Relaxed point defects in Pb2ZrTiO6 (P4mm)

Each is one defect in a periodic cell, named by the atoms that it adds and removes. Nearby atoms may have rearranged, and its site needn't be the most stable one. Unless it was free, the lattice is the bulk crystal's, which may come from another functional.

Ti in place of one O atom (O47Pb16Ti9Zr8, charge +4), loosely relaxed in r2SCAN:
80
Lattice="-11.2925 0 0 0 -11.2925 0 -5.6462 -5.6462 8.6511" pbc="T T T"
Pb -2.781 -5.561 0.026
Pb -5.536 -2.848 0.047
Pb -2.829 -0.082 0.002
Ti -8.34 -8.468 1.207
O -7.114 -9.805 1.53
O -7.149 -7.087 1.529
O -7.076 -4.169 1.548
O -9.758 -1.425 1.527
O -7.069 -1.443 1.502
O -4.112 -9.824 1.585
O -4.116 -7.096 1.556
O -4.171 -4.17 1.615
O -9.784 -4.128 1.567
O -1.46 -4.148 1.621
O -4.17 -1.445 1.607
O -1.462 -1.436 1.612
O -9.839 -7.107 1.705
O -1.343 -7.115 1.736
O -1.322 -9.753 1.778
O -9.827 -9.736 1.807
Ti -11.205 -8.426 1.827
Zr -5.649 -11.26 1.898
Zr -5.639 -5.677 1.896
Zr -11.248 -11.408 1.96
Zr -11.245 -5.484 1.958
Ti -8.406 -2.793 1.972
Ti -2.825 -2.797 2.045
Ti -2.851 -8.456 2.054
O -8.45 -2.739 3.735
O -2.896 -8.428 3.812
O -2.812 -2.776 3.832
O -11.271 -11.352 3.934
O -5.674 -11.271 3.875
O -5.641 -5.685 3.873
O -11.283 -5.571 3.933
Pb -5.61 -2.798 4.238
Pb -11.258 -14.105 4.322
Pb -8.444 -11.361 4.309
Pb -14.093 -11.296 4.324
Pb -5.575 -8.49 4.304
Pb -14.087 -5.655 4.306
Pb -8.453 -5.603 4.298
Pb -11.33 -8.468 4.66
O -7.148 -4.228 5.742
O -7.12 -12.721 5.842
O -7.119 -9.797 5.834
O -7.118 -7.129 5.842
O -4.133 -4.215 5.812
O -9.829 -12.763 5.92
O -12.75 -12.739 5.916
O -4.185 -12.737 5.877
O -9.79 -9.817 5.932
O -4.218 -9.811 5.864
O -9.768 -7.094 5.919
O -4.218 -7.124 5.897
O -9.83 -4.162 5.855
O -12.709 -4.146 5.903
O -12.798 -9.865 5.98
O -12.809 -7.043 6.003
Ti -14.068 -14.116 6.119
Ti -8.453 -14.12 6.201
Zr -5.657 -11.256 6.223
Zr -5.657 -5.689 6.159
Zr -11.254 -5.617 6.238
Zr -11.257 -11.31 6.258
Ti -14.148 -8.475 6.264
Ti -8.434 -8.473 6.392
Pb -5.672 -14.262 7.762
O -8.426 -14.166 7.992
O -14.196 -14.144 8.037
O -14.184 -8.465 8.056
O -11.251 -11.254 8.243
O -5.675 -11.148 8.222
O -8.428 -8.464 8.156
O -11.165 -5.555 8.227
O -5.623 -5.507 8.182
Pb -10.91 -14.157 8.493
Pb -14.043 -11.021 8.546
Pb -14.083 -5.937 8.488
Pb -5.658 -8.514 8.602

Ti in place of one O atom (O47Pb16Ti9Zr8, charge +6), loosely relaxed in r2SCAN:
80
Lattice="-11.2925 0 0 0 -11.2925 0 -5.6462 -5.6462 8.6511" pbc="T T T"
Pb -2.811 -5.498 0.002
Pb -5.565 -2.833 0.036
Pb -2.841 -0.097 0.005
Ti -8.313 -8.461 1.213
O -9.743 -4.158 1.54
O -7.058 -4.143 1.532
O -4.119 -9.857 1.55
O -7.098 -9.764 1.642
O -9.912 -7.15 1.603
O -4.167 -7.097 1.608
O -7.206 -7.025 1.584
O -4.18 -4.157 1.635
O -9.754 -1.461 1.565
O -4.172 -1.453 1.615
O -1.494 -1.451 1.644
O -7.083 -1.443 1.566
O -1.305 -9.754 1.693
O -9.88 -9.726 1.691
O -1.482 -4.131 1.673
Ti -11.247 -8.44 1.807
O -1.327 -7.14 1.794
Zr -11.255 -11.453 1.928
Zr -5.668 -11.281 1.9
Zr -5.654 -5.658 1.913
Zr -11.251 -5.45 1.911
Ti -2.903 -8.465 1.982
Ti -8.399 -2.812 1.995
Ti -2.861 -2.802 2.109
O -2.948 -8.509 3.747
O -8.44 -2.838 3.776
O -11.196 -11.388 3.9
O -5.553 -11.181 3.898
O -11.164 -5.494 3.895
O -5.646 -5.498 3.909
O -2.919 -2.786 3.915
Pb -5.569 -8.608 4.212
Pb -5.637 -2.942 4.183
Pb -8.498 -11.407 4.313
Pb -2.858 -11.24 4.27
Pb -14.061 -5.704 4.261
Pb -8.533 -5.533 4.296
Pb -11.159 -2.822 4.303
Pb -11.293 -8.476 4.593
O -12.698 -9.803 5.842
O -9.836 -9.789 5.824
O -7.147 -9.8 5.783
O -12.683 -7.116 5.8
O -9.839 -7.143 5.834
O -7.162 -7.12 5.833
O -12.746 -12.739 5.917
O -9.79 -12.74 5.934
O -4.177 -9.797 5.893
O -4.097 -7.046 5.86
O -12.782 -4.222 5.879
O -9.787 -4.173 5.942
O -7.065 -12.752 6.009
O -7.022 -4.123 6.041
O -4.287 -4.1 6.014
Ti -14.019 -14.095 6.088
O -4.227 -12.757 6.085
Zr -11.262 -11.313 6.243
Zr -5.665 -11.235 6.242
Ti -14.122 -8.463 6.209
Zr -5.669 -5.772 6.177
Zr -11.258 -5.613 6.245
Ti -8.433 -8.475 6.337
Ti -8.441 -14.093 6.359
Pb -5.499 -14.246 7.596
O -14.079 -8.417 7.992
O -14.082 -14.146 8.057
O -8.507 -14.089 8.136
O -8.406 -8.508 8.099
O -11.26 -11.245 8.231
O -5.745 -11.096 8.24
O -5.582 -5.681 8.197
O -11.225 -5.595 8.229
Pb -10.966 -14.146 8.502
Pb -14.03 -11.011 8.529
Pb -14.144 -5.958 8.482
Pb -5.732 -8.493 8.581

Ti in place of one O atom (O47Pb16Ti9Zr8, charge -2), loosely relaxed in r2SCAN:
80
Lattice="-11.2925 0 0 0 -11.2925 0 -5.6462 -5.6462 8.6511" pbc="T T T"
Pb -2.782 -5.559 0.024
O -4.214 -7.058 1.393
O -4.193 -4.178 1.515
O -1.481 -4.131 1.528
O -7.043 -1.496 1.452
O -9.785 -1.336 1.456
O -7.316 -9.926 1.595
O -4.349 -9.73 1.631
O -7.167 -7.072 1.565
O -7.089 -4.172 1.56
O -9.803 -4.118 1.592
O -4.208 -1.442 1.569
O -1.488 -1.411 1.62
Ti -11.361 -8.406 1.713
O -1.541 -6.993 1.694
Zr -5.663 -11.283 1.844
O -1.526 -9.843 1.76
O -9.846 -7.132 1.758
Zr -11.266 -11.259 1.931
Zr -5.655 -5.669 1.875
Zr -11.263 -5.546 1.855
Ti -8.475 -2.751 1.868
Ti -2.856 -8.439 1.983
Ti -2.816 -2.786 1.969
Ti -8.423 -8.467 2.123
O -8.485 -2.633 3.648
O -2.782 -2.763 3.733
O -5.788 -11.374 3.843
O -3.004 -8.358 3.774
O -11.235 -11.413 3.927
O -8.377 -8.502 3.897
O -5.6 -5.794 3.85
O -11.307 -5.549 3.866
Pb -13.97 -5.783 4.144
Pb -5.728 -13.988 4.209
Pb -11.176 -2.862 4.239
Pb -8.407 -11.317 4.288
Pb -2.808 -11.305 4.284
Pb -5.539 -8.479 4.313
Pb -8.479 -5.673 4.278
Pb -11.098 -8.614 4.454
O -3.942 -4.391 5.585
O -4.248 -12.815 5.738
O -7.156 -4.235 5.662
O -12.82 -12.668 5.826
O -12.719 -9.825 5.795
O -7.11 -7.077 5.812
O -9.796 -4.216 5.798
O -12.583 -4.077 5.822
O -7.135 -12.763 5.879
O -9.803 -9.855 5.939
O -4.138 -9.947 5.856
O -9.797 -7.082 5.904
O -12.833 -7.03 5.924
Ti -14.069 -14.167 6.029
O -9.874 -12.833 5.984
O -7.043 -9.847 5.962
O -4.283 -7.234 6.011
Zr -5.587 -5.604 6.1
Zr -11.29 -11.352 6.203
Ti -8.368 -8.448 6.231
Zr -11.293 -5.649 6.202
Ti -8.459 -14.165 6.274
Zr -5.629 -11.33 6.284
Ti -14.107 -8.498 6.263
O -14.181 -14.151 7.818
Pb -5.322 -14.621 7.901
O -8.529 -14.254 8.036
O -14.045 -8.63 8.026
O -8.353 -8.357 8.023
O -5.986 -5.921 8.13
O -11.434 -11.243 8.189
O -5.624 -11.247 8.245
O -11.259 -5.512 8.188
Pb -5.694 -8.317 8.534
Pb -14.203 -16.69 8.582
Pb -11.106 -14.15 8.561
Pb -14.035 -11.258 8.627
Pb -11.345 -8.499 8.64
Pb -8.397 -5.806 8.564

Ti in place of one O atom (O47Pb16Ti9Zr8, charge -4), loosely relaxed in r2SCAN:
80
Lattice="-11.2925 0 0 0 -11.2925 0 -5.6462 -5.6462 8.6511" pbc="T T T"
Pb -2.836 -5.548 0.024
Pb -5.693 -2.843 0.02
Pb -8.637 -11.019 0.194
O -4.277 -7.12 1.373
O -4.209 -9.853 1.536
O -7.025 -9.731 1.456
O -7.2 -7.067 1.534
O -4.144 -4.233 1.536
O -1.442 -4.091 1.488
O -9.931 -1.584 1.469
O -7.125 -1.425 1.528
O -9.705 -4.261 1.572
O -7.021 -4.128 1.588
O -4.236 -1.496 1.592
O -1.491 -1.373 1.609
Ti -11.429 -8.342 1.707
O -1.607 -6.934 1.679
Zr -5.645 -11.274 1.847
O -1.482 -9.837 1.795
O -9.881 -7.119 1.775
Zr -11.177 -11.194 1.916
Ti -2.867 -8.453 1.932
Zr -5.682 -5.693 1.869
Zr -11.281 -5.544 1.859
Ti -8.495 -2.804 1.882
Ti -2.777 -2.767 1.955
Ti -8.59 -8.59 2.109
O -3.022 -8.362 3.726
O -2.726 -2.761 3.721
O -8.542 -2.686 3.664
O -5.752 -11.28 3.841
O -5.599 -5.811 3.844
O -11.13 -11.417 3.932
O -8.387 -8.55 3.9
O -11.339 -5.522 3.867
Pb -8.521 -11.219 4.006
Pb -5.729 -14.023 4.232
Pb -2.717 -5.834 4.156
Pb -2.823 -11.28 4.284
Pb -5.584 -8.469 4.326
Pb -8.459 -5.7 4.288
Pb -11.135 -2.866 4.261
Pb -11.098 -8.596 4.442
O -3.984 -4.326 5.519
O -7.133 -4.253 5.633
O -4.224 -12.774 5.69
O -12.802 -12.655 5.804
O -4.136 -9.933 5.847
O -12.718 -9.835 5.786
O -7.108 -7.052 5.841
O -9.772 -4.254 5.815
O -7.061 -12.838 5.919
O -9.811 -9.83 5.944
O -9.796 -7.08 5.87
O -12.829 -7.047 5.911
O -12.588 -4.07 5.873
Ti -14.063 -14.148 6.008
O -7.006 -9.775 6.017
O -4.252 -7.206 5.97
O -9.888 -12.881 6.068
Zr -5.57 -5.597 6.132
Zr -11.252 -11.358 6.205
Zr -5.678 -11.315 6.247
Zr -11.3 -5.653 6.217
Ti -8.441 -14.159 6.295
Ti -14.097 -8.512 6.276
Ti -8.39 -8.449 6.259
O -14.196 -14.073 7.802
Pb -5.34 -14.544 7.887
O -8.372 -14.3 8.047
O -14.03 -8.632 8.033
O -8.433 -8.377 8.044
O -5.584 -11.276 8.217
O -11.396 -11.219 8.184
O -5.886 -5.885 8.16
O -11.184 -5.64 8.185
Pb -5.722 -8.286 8.54
Pb -11.36 -14.125 8.621
Pb -14.107 -11.326 8.635
Pb -8.445 -5.697 8.63

Ti in place of one O atom (O47Pb16Ti9Zr8, charge +3, atomic moments summing to 0.9 μB), loosely relaxed in r2SCAN:
80
Lattice="-11.2925 0 0 0 -11.2925 0 -5.6462 -5.6462 8.6511" pbc="T T T"
Pb -2.773 -5.587 0.04
Pb -2.805 -0.03 0.027
Pb -5.519 -2.83 0.061
Ti -8.431 -8.463 1.199
O -7.098 -9.804 1.479
O -7.106 -7.105 1.466
O -4.128 -7.1 1.537
O -9.8 -4.122 1.53
O -9.775 -1.432 1.484
O -7.074 -1.44 1.529
O -4.123 -9.819 1.563
O -7.088 -4.178 1.571
O -4.169 -4.174 1.633
O -1.45 -4.146 1.595
O -4.166 -1.439 1.628
O -1.443 -1.45 1.583
O -1.361 -7.095 1.738
O -1.345 -9.789 1.766
Ti -11.203 -8.434 1.841
O -9.806 -7.088 1.782
Zr -5.649 -11.233 1.9
O -9.809 -9.773 1.876
Zr -5.642 -5.688 1.899
Zr -11.238 -5.507 1.946
Zr -11.237 -11.388 1.959
Ti -8.425 -2.794 1.952
Ti -2.814 -2.797 2.031
Ti -2.81 -8.454 2.066
O -8.503 -2.735 3.717
O -2.908 -8.429 3.836
O -2.769 -2.771 3.821
O -11.282 -11.377 3.937
O -5.676 -11.232 3.88
O -5.649 -5.732 3.876
O -11.291 -5.551 3.928
Pb -5.622 -2.794 4.235
Pb -8.438 -11.363 4.299
Pb -14.087 -11.298 4.322
Pb -5.548 -8.478 4.301
Pb -14.074 -5.662 4.301
Pb -8.445 -5.612 4.29
Pb -11.262 -2.82 4.313
Pb -11.327 -8.466 4.67
O -7.144 -4.224 5.695
O -7.116 -12.72 5.792
O -4.181 -12.73 5.825
O -4.137 -4.219 5.763
O -9.816 -12.756 5.929
O -12.754 -12.737 5.935
O -9.797 -9.813 5.92
O -7.122 -9.799 5.861
O -4.212 -9.811 5.9
O -9.779 -7.101 5.904
O -7.126 -7.118 5.865
O -4.217 -7.12 5.927
O -12.716 -4.154 5.913
O -9.817 -4.172 5.868
O -12.787 -9.861 5.969
O -12.796 -7.047 5.983
Ti -14.079 -14.118 6.109
Ti -8.454 -14.12 6.202
Zr -5.656 -11.258 6.222
Zr -5.654 -5.674 6.167
Zr -11.247 -5.608 6.243
Zr -11.252 -11.317 6.255
Ti -14.141 -8.473 6.277
Ti -8.433 -8.472 6.399
Pb -5.689 -14.231 7.779
O -8.337 -14.163 7.978
O -14.245 -14.147 8.01
O -14.127 -8.465 8.065
O -11.265 -11.233 8.237
O -5.686 -11.229 8.219
O -8.458 -8.466 8.159
O -11.215 -5.621 8.226
O -5.662 -5.486 8.183
Pb -14.014 -5.907 8.507
Pb -11.026 -14.122 8.6
Pb -14.003 -11.035 8.551
Pb -5.659 -8.486 8.623

Ti in place of one O atom (O47Pb16Ti9Zr8, charge +5, atomic moments summing to 0.8 μB), relaxed in r2SCAN:
80
Lattice="-11.2925 0 0 0 -11.2925 0 -5.6462 -5.6462 8.6511" pbc="T T T"
Pb -2.786 -5.536 0.012
Pb -5.559 -2.836 0.044
Pb -2.823 -0.075 0.015
Ti -8.327 -8.465 1.204
O -9.762 -4.155 1.545
O -7.063 -4.152 1.53
O -7.098 -9.772 1.602
O -4.117 -9.843 1.551
O -9.881 -7.131 1.613
O -4.154 -7.102 1.599
O -7.188 -7.046 1.564
O -4.181 -4.156 1.63
O -9.758 -1.45 1.569
O -7.077 -1.444 1.561
O -4.168 -1.446 1.607
O -1.48 -1.446 1.633
O -1.328 -9.771 1.705
O -9.85 -9.743 1.708
O -1.468 -4.138 1.662
Ti -11.237 -8.446 1.765
O -1.345 -7.127 1.762
Zr -11.253 -11.431 1.947
Zr -5.662 -11.271 1.898
Zr -5.648 -5.672 1.898
Zr -11.25 -5.476 1.937
Ti -2.876 -8.465 2.005
Ti -8.407 -2.811 1.986
Ti -2.847 -2.8 2.08
O -2.913 -8.493 3.767
O -8.448 -2.833 3.762
O -11.225 -11.347 3.919
O -5.576 -11.183 3.888
O -11.19 -5.54 3.915
O -5.649 -5.532 3.89
O -2.888 -2.782 3.882
Pb -5.566 -8.571 4.241
Pb -5.615 -2.94 4.172
Pb -8.484 -11.385 4.318
Pb -2.847 -11.255 4.3
Pb -14.084 -5.69 4.299
Pb -8.502 -5.546 4.314
Pb -11.19 -2.824 4.31
Pb -11.309 -8.477 4.625
O -7.131 -9.788 5.785
O -7.141 -7.128 5.836
O -9.811 -12.752 5.909
O -12.736 -12.748 5.911
O -7.095 -12.731 5.933
O -12.749 -9.835 5.931
O -9.801 -9.817 5.896
O -4.199 -9.786 5.887
O -12.74 -7.082 5.899
O -9.805 -7.12 5.91
O -4.144 -7.078 5.857
O -12.753 -4.193 5.874
O -9.808 -4.166 5.915
O -7.062 -4.153 5.941
O -4.239 -4.136 5.932
O -4.2 -12.733 5.998
Ti -14.029 -14.099 6.083
Zr -5.665 -11.235 6.217
Ti -14.126 -8.465 6.249
Zr -5.667 -5.755 6.177
Ti -8.452 -14.097 6.295
Zr -11.262 -11.308 6.257
Zr -11.257 -5.622 6.255
Ti -8.435 -8.475 6.371
Pb -5.548 -14.215 7.593
O -14.123 -14.142 8.04
O -14.124 -8.419 8.033
O -8.484 -14.096 8.076
O -8.391 -8.501 8.133
O -11.255 -11.261 8.244
O -5.734 -11.12 8.219
O -11.217 -5.578 8.238
O -5.589 -5.629 8.188
Pb -10.948 -14.151 8.503
Pb -14.047 -11.028 8.544
Pb -14.137 -5.941 8.501
Pb -5.713 -8.507 8.597

Ti in place of one O atom (O47Pb16Ti9Zr8, charge -1, atomic moments summing to 0.9 μB), loosely relaxed in r2SCAN:
80
Lattice="-11.2925 0 0 0 -11.2925 0 -5.6462 -5.6462 8.6511" pbc="T T T"
Pb -2.777 -5.581 0.01
O -4.21 -7.059 1.408
O -7.05 -1.488 1.437
O -4.194 -4.179 1.504
O -1.492 -4.144 1.54
O -9.782 -1.345 1.467
O -7.324 -9.93 1.615
O -4.344 -9.732 1.631
O -7.183 -7.061 1.585
O -7.082 -4.162 1.558
O -9.792 -4.119 1.598
O -4.211 -1.449 1.553
O -1.494 -1.421 1.621
Ti -11.36 -8.404 1.688
O -9.887 -7.13 1.747
O -1.5 -7.002 1.685
Zr -5.664 -11.288 1.843
O -1.474 -9.82 1.752
Zr -11.282 -11.334 1.932
Zr -5.662 -5.667 1.877
Zr -11.257 -5.489 1.872
Ti -8.45 -2.753 1.87
Ti -2.885 -8.446 1.974
Ti -2.84 -2.797 1.966
Ti -8.423 -8.466 2.135
O -8.459 -2.635 3.641
O -2.815 -2.771 3.722
O -5.774 -11.38 3.841
O -2.998 -8.362 3.755
O -5.599 -5.772 3.848
O -11.225 -11.394 3.923
O -8.393 -8.499 3.904
O -11.298 -5.554 3.872
Pb -5.723 -13.992 4.211
Pb -13.989 -5.768 4.166
Pb -8.399 -11.326 4.295
Pb -2.813 -11.305 4.287
Pb -5.553 -8.48 4.324
Pb -8.469 -5.663 4.286
Pb -11.177 -2.848 4.265
Pb -11.108 -8.587 4.474
O -3.938 -4.391 5.597
O -7.168 -4.239 5.673
O -4.24 -12.811 5.753
O -12.81 -12.675 5.812
O -12.725 -9.829 5.801
O -7.111 -7.078 5.806
O -9.805 -4.204 5.808
O -12.587 -4.079 5.809
O -7.134 -12.762 5.888
O -4.141 -9.945 5.853
O -9.803 -9.849 5.949
O -9.794 -7.074 5.926
O -12.834 -7.031 5.922
Ti -14.065 -14.164 6.04
O -9.874 -12.828 5.984
O -7.039 -9.846 5.956
O -4.283 -7.239 6.006
Zr -5.587 -5.612 6.092
Zr -11.288 -11.343 6.206
Ti -8.371 -8.454 6.228
Zr -11.299 -5.643 6.208
Ti -8.459 -14.16 6.282
Zr -5.629 -11.335 6.29
Ti -14.11 -8.498 6.268
O -14.174 -14.153 7.828
Pb -5.336 -14.597 7.893
O -8.543 -14.244 8.047
O -14.054 -8.635 8.028
O -8.339 -8.357 8.021
O -5.974 -5.931 8.126
O -11.441 -11.25 8.191
O -11.265 -5.488 8.193
O -5.63 -11.218 8.252
Pb -11.107 -14.168 8.528
Pb -5.687 -8.326 8.474
Pb -8.388 -5.839 8.528
Pb -14.179 -16.697 8.576
Pb -14.021 -11.274 8.61
Pb -11.345 -8.506 8.63

Ti in place of one O atom (O47Pb16Ti9Zr8, charge -3, atomic moments summing to 0.8 μB), loosely relaxed in r2SCAN:
80
Lattice="-11.2925 0 0 0 -11.2925 0 -5.6462 -5.6462 8.6511" pbc="T T T"
Pb -2.826 -5.561 0.015
Pb -5.696 -2.834 0.011
Pb -8.629 -10.978 0.116
O -4.241 -7.102 1.38
O -7.056 -9.762 1.473
O -4.23 -9.822 1.541
O -7.166 -7.069 1.53
O -4.154 -4.217 1.524
O -1.457 -4.125 1.495
O -9.886 -1.506 1.455
O -7.108 -1.427 1.514
O -9.739 -4.221 1.581
O -7.043 -4.138 1.585
O -4.222 -1.483 1.588
O -1.482 -1.401 1.599
Ti -11.373 -8.388 1.724
O -9.878 -7.14 1.749
O -1.557 -6.989 1.689
O -1.501 -9.841 1.799
Zr -11.276 -5.534 1.843
Zr -5.644 -11.279 1.855
Zr -11.217 -11.216 1.915
Zr -5.664 -5.678 1.872
Ti -8.49 -2.773 1.879
Ti -2.859 -8.457 1.957
Ti -2.787 -2.776 1.956
Ti -8.485 -8.53 2.135
O -3.023 -8.368 3.744
O -2.739 -2.772 3.723
O -8.543 -2.66 3.658
O -5.745 -11.291 3.847
O -5.592 -5.817 3.845
O -11.171 -11.438 3.928
O -8.36 -8.523 3.92
O -11.328 -5.545 3.852
Pb -8.518 -11.233 4.149
Pb -5.734 -14.013 4.22
Pb -14.003 -5.814 4.158
Pb -2.82 -11.295 4.29
Pb -5.566 -8.472 4.323
Pb -8.482 -5.693 4.273
Pb -11.16 -2.853 4.252
Pb -11.139 -8.593 4.485
O -3.984 -4.346 5.559
O -7.143 -4.246 5.61
O -4.229 -12.788 5.702
O -12.81 -12.67 5.827
O -12.719 -9.835 5.802
O -7.117 -7.054 5.847
O -9.78 -4.251 5.808
O -7.093 -12.802 5.878
O -9.802 -9.859 5.924
O -4.132 -9.935 5.859
O -12.814 -7.061 5.899
O -9.814 -7.095 5.87
O -12.597 -4.083 5.86
Ti -14.074 -14.161 6.026
O -9.881 -12.864 6.035
O -7.022 -9.801 5.996
O -4.259 -7.21 5.99
Zr -5.589 -5.597 6.116
Zr -11.273 -11.364 6.21
Ti -8.383 -8.446 6.246
Zr -11.299 -5.646 6.216
Ti -8.445 -14.164 6.269
Zr -5.661 -11.318 6.252
Ti -14.11 -8.505 6.284
O -14.218 -14.115 7.815
Pb -5.403 -14.521 7.87
O -8.371 -14.298 8.023
O -14.037 -8.632 8.042
O -8.417 -8.379 8.032
O -5.899 -5.875 8.145
O -5.588 -11.282 8.219
O -11.395 -11.224 8.19
O -11.188 -5.621 8.185
Pb -5.717 -8.278 8.532
Pb -11.301 -14.14 8.631
Pb -14.085 -11.285 8.635
Pb -8.456 -5.708 8.613

Ti in place of one Pb atom (O48Pb15Ti9Zr8, charge +2), loosely relaxed in r2SCAN:
80
Lattice="-11.2925 0 0 0 -11.2925 0 -5.6462 -5.6462 8.6511" pbc="T T T"
Ti -7.939 -0.658 0.41
O -7.427 -10.305 1.432
O -1.558 -9.951 1.524
O -4.31 -9.774 1.463
O -6.999 -7.307 1.47
O -4.146 -7.092 1.521
O -1.516 -4.248 1.507
O -9.997 -3.996 1.544
O -1.375 -1.532 1.494
O -4.16 -1.421 1.468
O -9.482 -1.217 1.484
O -10.07 -9.636 1.613
O -1.399 -7.176 1.605
O -9.708 -6.994 1.579
O -7.248 -4.337 1.556
O -4.256 -4.172 1.551
O -6.968 -1.659 1.59
Zr -11.217 -11.311 1.839
Zr -5.545 -11.266 1.937
Ti -8.478 -8.58 1.854
Ti -2.809 -8.51 1.939
Zr -11.262 -5.666 1.896
Zr -5.676 -5.684 1.887
Ti -2.819 -2.836 1.918
Ti -8.505 -2.992 2.03
O -8.402 -8.582 3.617
O -2.892 -8.592 3.693
O -2.844 -2.822 3.669
O -11.308 -11.297 3.838
O -8.54 -2.941 3.776
O -5.614 -11.23 3.878
O -11.246 -5.552 3.876
O -5.716 -5.648 3.855
Pb -11.232 -8.516 4.216
Pb -2.864 -5.536 4.208
Pb -5.627 -14.115 4.335
Pb -8.444 -11.263 4.315
Pb -14.066 -11.235 4.333
Pb -5.637 -8.441 4.293
Pb -8.471 -5.655 4.343
Pb -11.311 -2.842 4.315
O -12.764 -7.097 5.562
O -4.192 -7.067 5.725
O -9.83 -9.84 5.834
O -12.802 -4.189 5.81
O -4.225 -4.158 5.83
O -9.848 -12.763 5.876
O -7.09 -12.754 5.859
O -12.768 -12.745 5.895
O -4.186 -12.736 5.854
O -12.752 -9.786 5.898
O -7.104 -9.842 5.879
O -9.872 -7.13 5.889
O -7.107 -7.12 5.887
O -7.128 -4.213 5.881
O -4.174 -9.767 5.968
O -9.891 -4.21 5.986
Ti -14.088 -8.34 6.144
Zr -11.368 -5.669 6.148
Ti -8.467 -14.113 6.245
Zr -11.298 -11.292 6.172
Zr -5.615 -11.278 6.228
Ti -8.466 -8.477 6.235
Zr -5.627 -5.644 6.21
Ti -14.135 -14.119 6.271
O -13.965 -7.807 7.915
O -8.482 -14.056 8.024
O -14.192 -14.033 8.038
O -8.485 -8.486 8.018
O -11.873 -5.916 8.138
O -11.288 -11.367 8.178
O -5.661 -11.273 8.221
O -5.73 -5.621 8.197
Pb -11.13 -14.008 8.5
Pb -11.069 -8.565 8.538
Pb -5.653 -14.146 8.609
Pb -14.071 -11.551 8.553
Pb -8.438 -11.378 8.639
Pb -5.798 -8.588 8.55
Pb -8.3 -5.674 8.576

Ti in place of one Pb atom (O48Pb15Ti9Zr8, charge +1, atomic moments summing to 0.9 μB), loosely relaxed in r2SCAN:
80
Lattice="-11.2925 0 0 0 -11.2925 0 -5.6462 -5.6462 8.6511" pbc="T T T"
Ti -8.002 -0.563 0.364
O -7.384 -10.193 1.511
O -1.565 -9.95 1.51
O -4.315 -9.794 1.452
O -7.003 -7.291 1.474
O -4.148 -7.098 1.512
O -1.51 -4.242 1.493
O -9.973 -4.003 1.513
O -1.366 -1.528 1.483
O -4.143 -1.416 1.466
O -9.528 -1.226 1.524
O -10.065 -9.629 1.615
O -1.403 -7.172 1.599
O -9.707 -6.981 1.562
O -7.247 -4.357 1.556
O -4.254 -4.168 1.556
O -6.971 -1.66 1.647
Zr -11.218 -11.311 1.848
Zr -5.609 -11.292 1.917
Ti -8.462 -8.569 1.883
Ti -2.82 -8.516 1.918
Zr -11.263 -5.657 1.877
Zr -5.668 -5.681 1.881
Ti -2.817 -2.832 1.902
Ti -8.471 -2.94 2.01
O -2.901 -8.592 3.672
O -8.423 -8.531 3.651
O -2.823 -2.813 3.655
O -11.325 -11.3 3.843
O -8.532 -2.936 3.76
O -5.614 -11.241 3.872
O -5.712 -5.672 3.853
O -11.253 -5.557 3.859
Pb -11.24 -8.525 4.228
Pb -2.854 -5.564 4.213
Pb -8.439 -11.262 4.313
Pb -14.066 -11.238 4.318
Pb -5.625 -8.451 4.3
Pb -8.46 -5.661 4.339
Pb -11.31 -2.855 4.315
Pb -5.637 -2.824 4.325
O -12.766 -7.098 5.582
O -7.095 -12.756 5.84
O -4.192 -12.747 5.845
O -9.831 -9.846 5.83
O -4.188 -7.071 5.755
O -12.804 -4.201 5.807
O -4.217 -4.17 5.818
O -12.767 -12.755 5.889
O -9.845 -12.765 5.857
O -12.744 -9.805 5.89
O -7.106 -9.844 5.867
O -9.878 -7.134 5.885
O -7.109 -7.116 5.892
O -7.124 -4.209 5.87
O -4.175 -9.781 5.969
O -9.891 -4.209 5.976
Ti -8.474 -14.121 6.239
Zr -11.295 -11.3 6.183
Zr -5.619 -11.28 6.218
Ti -8.468 -8.48 6.243
Ti -14.081 -8.367 6.195
Zr -11.356 -5.67 6.159
Zr -5.632 -5.647 6.214
Ti -14.136 -14.123 6.267
O -13.948 -7.94 7.94
O -14.196 -14.059 8.031
O -8.486 -14.064 8.013
O -8.494 -8.492 8.015
O -11.817 -5.884 8.137
O -11.287 -11.362 8.182
O -5.663 -11.276 8.205
O -5.685 -5.6 8.2
Pb -11.162 -14.027 8.523
Pb -5.642 -14.156 8.606
Pb -14.074 -11.51 8.571
Pb -8.43 -11.377 8.625
Pb -5.747 -8.575 8.563
Pb -11.138 -8.524 8.576
Pb -8.325 -5.675 8.587
